Relaxed crystal structures

ThCuAsO (P4/nmm), relaxed in r2SCAN:
{"group": "P4/nmm", "origin": 2, "cell": {"a": 3.964, "c": 8.454}, "sites": [["Th", "2c", 0.25, 0.25, 0.3392], ["Cu", "2a", 0.75, 0.25, 0], ["O", "2b", 0.75, 0.25, 0.5], ["As", "2c", 0.25, 0.25, 0.8245]]}

CuBe2InTe4 (I-4), relaxed in r2SCAN:
{"group": "I-4", "cell": {"a": 5.968, "c": 11.772}, "sites": [["Be", "2a", 0, 0, 0], ["In", "2b", 0, 0, 0.5], ["Be", "2c", 0, 0.5, 0.25], ["Cu", "2d", 0, 0.5, 0.75], ["Te", "8g", 0.2175, 0.2337, 0.133]]}

TlCuBe2Te4 (I-4), relaxed in r2SCAN:
{"group": "I-4", "cell": {"a": 6.008, "c": 11.806}, "sites": [["Be", "2a", 0, 0, 0], ["Tl", "2b", 0, 0, 0.5], ["Be", "2c", 0, 0.5, 0.25], ["Cu", "2d", 0, 0.5, 0.75], ["Te", "8g", 0.2126, 0.2284, 0.1352]]}

CuBe2BTe4 (I-4), relaxed in r2SCAN:
{"group": "I-4", "cell": {"a": 5.623, "c": 11.241}, "sites": [["Be", "2a", 0, 0, 0], ["B", "2b", 0, 0, 0.5], ["Be", "2c", 0, 0.5, 0.25], ["Cu", "2d", 0, 0.5, 0.75], ["Te", "8g", 0.2568, 0.2695, 0.1199]]}

TlCuBe2Te4 (I-42m), relaxed in r2SCAN:
{"group": "I-42m", "cell": {"a": 5.957, "c": 12.095}, "sites": [["Cu", "2a", 0, 0, 0], ["Tl", "2b", 0, 0, 0.5], ["Be", "4d", 0, 0.5, 0.25], ["Te", "8i", 0.2285, 0.2285, 0.1399]]}

TlCuBe2Te4 (Pc), relaxed in r2SCAN:
{"group": "Pn", "cell": {"a": 6.951, "b": 7.259, "c": 8.441, "beta": 90}, "sites": [["Cu", "2a", 0, 0.8371, 0.125], ["Be", "2a", -0.0029, 0.827, 0.6222], ["Be", "2a", 0.4987, 0.6763, 0.8738], ["Tl", "2a", 0.5034, 0.6618, 0.3716], ["Te", "2a", 0.3688, 0.8571, 0.0958], ["Te", "2a", 0.3522, 0.8379, 0.65], ["Te", "2a", 0.8533, 0.7064, 0.8669], ["Te", "2a", 0.9165, 0.6538, 0.3793]]}
